Relaxed structures: C2/m Ga2O3(100) on P-4m2 AlInP2(100) [zincblende (110)]

4 cells of Ga2O3(100) on 3 of AlInP2(100), with [001] along [001]; the film is strained by −1.3% and −2.1% in the plane and +2.1% along its normal. The learned potential PET-MAD placed the film on the substrate, for up to three pairs of terminations. DFT then relaxed up to 6 Å on each side of the interface, with the rest of the substrate held and the rest of the film rigid, and the same atoms of each slab alone.

The strained slab of C2/m Ga2O3(100) alone (64 Ga and 96 O atoms), relaxed in r2SCAN+rVV10:
160
Lattice="0 5.688 0 -11.9988 0 0 0 0 35.84" pbc="T T F"
O -9.14 0.067 6.778
O -6.141 0.068 6.779
O -3.141 0.067 6.778
O -0.141 0.068 6.779
O -9.141 2.558 6.758
O -6.141 2.558 6.759
O -3.141 2.558 6.759
O -0.142 2.557 6.76
Ga -10.64 1.315 7.026
Ga -7.641 1.315 7.026
Ga -4.641 1.315 7.026
Ga -1.642 1.315 7.026
Ga -9.141 4.151 7.7
Ga -6.141 4.151 7.7
Ga -3.141 4.151 7.7
Ga -0.142 4.151 7.7
O -10.641 4.141 8.78
O -7.641 4.141 8.78
O -4.641 4.141 8.78
O -1.641 4.141 8.78
O -10.641 1.339 8.923
O -7.641 1.339 8.923
O -4.641 1.339 8.923
O -1.641 1.339 8.924
Ga -9.141 1.308 9.958
Ga -6.141 1.308 9.958
Ga -3.141 1.308 9.958
Ga -0.141 1.308 9.959
Ga -10.64 4.234 10.743
Ga -7.641 4.234 10.743
Ga -4.641 4.234 10.743
Ga -1.641 4.234 10.743
O -9.14 2.868 10.938
O -6.141 2.868 10.938
O -3.141 2.868 10.938
O -0.141 2.868 10.938
O -9.141 5.425 10.858
O -6.141 5.425 10.858
O -3.141 5.425 10.858
O -0.141 5.425 10.858
O -10.64 4.019 12.78
O -7.64 4.019 12.78
O -4.641 4.019 12.78
O -1.641 4.019 12.78
O -10.64 1.44 12.879
O -7.64 1.44 12.879
O -4.641 1.44 12.879
O -1.641 1.44 12.879
Ga -9.14 2.645 12.952
Ga -6.14 2.645 12.952
Ga -3.141 2.645 12.952
Ga -0.141 2.645 12.952
Ga -10.64 5.562 13.817
Ga -7.64 5.562 13.817
Ga -4.64 5.562 13.817
Ga -1.641 5.562 13.817
O -9.139 2.779 14.9
O -6.139 2.779 14.9
O -3.14 2.779 14.9
O -0.14 2.779 14.9
O -9.14 5.53 14.875
O -6.14 5.53 14.875
O -3.14 5.53 14.875
O -0.141 5.53 14.875
Ga -10.639 2.748 15.958
Ga -7.639 2.748 15.958
Ga -4.64 2.748 15.958
Ga -1.64 2.748 15.958
Ga -9.139 5.666 16.822
Ga -6.139 5.666 16.822
Ga -3.14 5.666 16.822
Ga -0.14 5.666 16.822
O -10.639 1.182 16.896
O -7.639 1.182 16.896
O -4.639 1.182 16.896
O -1.64 1.182 16.896
O -10.639 4.291 16.995
O -7.639 4.291 16.995
O -4.639 4.291 16.995
O -1.64 4.291 16.995
O -9.14 5.447 18.846
O -6.14 5.447 18.846
O -3.141 5.447 18.846
O -0.141 5.447 18.846
O -9.14 2.868 18.945
O -6.14 2.868 18.945
O -3.141 2.868 18.945
O -0.141 2.868 18.945
Ga -10.64 4.072 19.018
Ga -7.64 4.072 19.018
Ga -4.64 4.072 19.018
Ga -1.641 4.072 19.018
Ga -9.14 1.302 19.883
Ga -6.14 1.302 19.883
Ga -3.14 1.302 19.883
Ga -0.141 1.302 19.883
O -10.64 1.27 20.942
O -7.64 1.27 20.942
O -4.64 1.27 20.942
O -1.641 1.27 20.942
O -10.639 4.207 20.966
O -7.639 4.207 20.966
O -4.64 4.207 20.966
O -1.64 4.207 20.966
Ga -9.139 4.175 22.025
Ga -6.139 4.175 22.025
Ga -3.14 4.175 22.025
Ga -0.14 4.175 22.025
Ga -10.639 1.405 22.889
Ga -7.639 1.405 22.889
Ga -4.639 1.405 22.889
Ga -1.64 1.405 22.889
O -9.139 2.61 22.962
O -6.139 2.61 22.962
O -3.14 2.61 22.962
O -0.14 2.61 22.962
O -9.139 0.03 23.061
O -6.139 0.03 23.061
O -3.14 0.03 23.061
O -0.14 0.03 23.061
O -10.64 1.183 24.9
O -7.64 1.183 24.9
O -4.64 1.183 24.9
O -1.641 1.183 24.9
O -10.641 4.313 24.972
O -7.641 4.313 24.972
O -4.641 4.313 24.972
O -1.642 4.313 24.972
Ga -9.141 5.505 25.105
Ga -6.141 5.505 25.105
Ga -3.141 5.505 25.105
Ga -0.142 5.505 25.105
Ga -10.639 2.743 25.875
Ga -7.639 2.743 25.875
Ga -4.639 2.743 25.875
Ga -1.639 2.743 25.875
O -9.139 2.713 26.912
O -6.139 2.713 26.912
O -3.139 2.713 26.912
O -0.14 2.713 26.912
O -9.138 5.598 27.067
O -6.139 5.598 27.067
O -3.139 5.598 27.067
O -0.139 5.598 27.067
Ga -10.639 5.587 28.151
Ga -7.639 5.587 28.151
Ga -4.639 5.587 28.151
Ga -1.639 5.587 28.151
Ga -9.14 2.736 28.811
Ga -6.14 2.736 28.811
Ga -3.141 2.736 28.811
Ga -0.141 2.736 28.811
O -10.64 1.494 29.091
O -7.641 1.494 29.091
O -4.641 1.494 29.091
O -1.641 1.494 29.091
O -10.639 3.982 29.072
O -7.639 3.982 29.072
O -4.639 3.982 29.072
O -1.639 3.982 29.072

The interface (15 Al, 64 Ga, 15 In, 96 O and 30 P atoms), relaxed in r2SCAN+rVV10:
220
Lattice="0 5.688 0 -11.9988 0 0 0 0 56" pbc="T T F"
P -8.002 1.447 6.506
P -4.002 1.447 6.506
P -0.003 1.447 6.506
Al -10.001 2.474 7.181
Al -6.002 2.474 7.181
Al -2.002 2.474 7.181
In -11.997 0.021 8.631
In -7.998 0.021 8.631
In -3.998 0.021 8.631
P -9.999 4.163 8.799
P -5.999 4.163 8.799
P -2 4.163 8.799
P -7.998 1.526 10.718
P -3.999 1.526 10.718
P 0.001 1.526 10.718
Al -9.998 2.829 10.776
Al -5.998 2.829 10.776
Al -1.999 2.829 10.776
In -7.999 0 12.747
In -4 0 12.747
In 0 0 12.747
P -9.999 4.138 12.747
P -5.999 4.138 12.747
P -2 4.138 12.747
P -7.999 1.55 14.747
P -4 1.55 14.747
P 0 1.55 14.747
Al -9.999 2.844 14.747
Al -5.999 2.844 14.747
Al -2 2.844 14.747
In -7.999 0 16.747
In -4 0 16.747
In 0 0 16.747
P -9.999 4.138 16.747
P -5.999 4.138 16.747
P -2 4.138 16.747
P -7.999 1.55 18.747
P -4 1.55 18.747
P 0 1.55 18.747
Al -9.999 2.844 18.747
Al -5.999 2.844 18.747
Al -2 2.844 18.747
P -5.987 4.15 20.725
P -2.008 4.149 20.723
P -10.003 4.156 20.72
In -3.997 0.033 20.776
In -0.009 0.01 20.769
In -7.994 5.686 20.759
Al -9.998 2.847 22.694
Al -6.032 2.861 22.719
Al -1.97 2.875 22.728
P -11.986 1.579 22.781
P -8.013 1.579 22.758
P -4 1.593 22.818
In -4.01 5.411 24.516
In -11.959 5.581 24.648
In -8.033 5.607 24.635
P -9.983 4.102 24.651
P -6.097 4.076 24.698
P -1.922 4.075 24.713
O -11.57 5.364 26.973
O -8.286 5.369 26.954
O -8.344 2.73 27.15
Ga -9.913 3.894 27.096
O -11.482 2.729 27.17
O -5.295 5.237 27.238
O -5.329 2.656 27.304
O -2.459 2.653 27.337
Ga -6.804 3.929 27.251
Ga -1 3.934 27.334
O -2.485 5.224 27.296
Ga -3.896 3.908 27.571
Ga -11.438 1.147 28.118
Ga -8.38 1.151 28.107
Ga -5.386 1.086 28.24
Ga -2.42 1.084 28.269
O -9.906 1.112 29.131
O -9.908 4.059 29.102
O -6.928 1.097 29.226
O -6.895 4.021 29.223
O -3.913 1.084 29.326
O -0.879 1.097 29.253
O -0.909 4.014 29.275
O -3.907 3.981 29.438
Ga -11.363 3.992 30.242
Ga -8.431 3.995 30.21
Ga -5.463 3.979 30.377
Ga -2.362 3.978 30.397
Ga -9.902 1.21 31.128
Ga -6.931 1.217 31.168
Ga -3.911 1.237 31.216
Ga -0.88 1.221 31.182
O -11.372 2.434 31.204
O -8.43 2.438 31.181
O -5.442 2.413 31.295
O -2.379 2.409 31.305
O -11.377 5.518 31.32
O -8.426 5.515 31.307
O -5.436 5.532 31.369
O -2.383 5.536 31.375
O -9.905 0.986 33.188
O -6.905 0.986 33.188
O -3.906 0.986 33.188
O -0.906 0.986 33.188
O -9.905 4.095 33.288
O -6.905 4.095 33.288
O -3.906 4.095 33.288
O -0.906 4.095 33.288
Ga -11.405 5.299 33.361
Ga -8.405 5.299 33.361
Ga -5.406 5.299 33.361
Ga -2.406 5.299 33.361
Ga -9.905 2.529 34.225
Ga -6.905 2.529 34.225
Ga -3.905 2.529 34.225
Ga -0.906 2.529 34.225
O -11.405 2.497 35.284
O -8.405 2.497 35.284
O -5.405 2.497 35.284
O -2.406 2.497 35.284
O -11.404 5.434 35.308
O -8.404 5.434 35.308
O -5.405 5.434 35.308
O -2.405 5.434 35.308
Ga -9.904 5.402 36.367
Ga -6.904 5.402 36.367
Ga -3.905 5.402 36.367
Ga -0.905 5.402 36.367
Ga -11.404 2.632 37.231
Ga -8.404 2.632 37.231
Ga -5.405 2.632 37.231
Ga -2.405 2.632 37.231
O -9.904 3.837 37.304
O -6.904 3.837 37.304
O -3.905 3.837 37.304
O -0.905 3.837 37.304
O -9.904 1.257 37.403
O -6.904 1.257 37.403
O -3.905 1.257 37.403
O -0.905 1.257 37.403
O -11.405 2.414 39.255
O -8.405 2.414 39.255
O -5.406 2.414 39.255
O -2.406 2.414 39.255
Ga -9.905 1.039 39.427
Ga -6.905 1.039 39.427
Ga -3.906 1.039 39.427
Ga -0.906 1.039 39.427
O -11.405 5.522 39.354
O -8.405 5.522 39.354
O -5.406 5.522 39.354
O -2.406 5.522 39.354
Ga -11.405 3.957 40.292
Ga -8.405 3.957 40.292
Ga -5.405 3.957 40.292
Ga -2.406 3.957 40.292
O -9.904 1.174 41.375
O -6.904 1.174 41.375
O -3.905 1.174 41.375
O -0.905 1.174 41.375
O -9.905 3.925 41.35
O -6.905 3.925 41.35
O -3.905 3.925 41.35
O -0.906 3.925 41.35
Ga -11.404 1.142 42.433
Ga -8.404 1.142 42.433
Ga -5.405 1.142 42.433
Ga -2.405 1.142 42.433
Ga -9.904 4.06 43.297
Ga -6.904 4.06 43.297
Ga -3.905 4.06 43.297
Ga -0.905 4.06 43.297
O -11.404 5.265 43.371
O -8.404 5.265 43.371
O -5.404 5.265 43.371
O -2.405 5.265 43.371
O -11.404 2.685 43.47
O -8.404 2.685 43.47
O -5.405 2.685 43.47
O -2.405 2.685 43.47
O -9.905 3.838 45.309
O -6.905 3.838 45.309
O -3.906 3.838 45.309
O -0.906 3.838 45.309
O -9.906 1.28 45.381
O -6.906 1.28 45.381
O -3.906 1.28 45.381
O -0.907 1.28 45.381
Ga -11.406 2.472 45.514
Ga -8.406 2.472 45.514
Ga -5.406 2.472 45.514
Ga -2.407 2.472 45.514
Ga -9.904 5.397 46.283
Ga -6.904 5.397 46.283
Ga -3.904 5.397 46.283
Ga -0.905 5.397 46.283
O -11.404 5.367 47.32
O -8.404 5.367 47.32
O -5.404 5.367 47.32
O -2.405 5.367 47.32
O -11.403 2.564 47.476
O -8.404 2.564 47.476
O -5.404 2.564 47.476
O -2.404 2.564 47.476
Ga -9.904 2.554 48.559
Ga -6.904 2.554 48.559
Ga -3.904 2.554 48.559
Ga -0.905 2.554 48.559
Ga -11.405 5.39 49.22
Ga -8.405 5.39 49.22
Ga -5.406 5.39 49.22
Ga -2.406 5.39 49.22
O -9.904 0.948 49.48
O -6.904 0.948 49.48
O -3.904 0.948 49.48
O -0.905 0.948 49.48
O -9.906 4.149 49.5
O -6.906 4.149 49.5
O -3.906 4.149 49.5
O -0.907 4.149 49.5
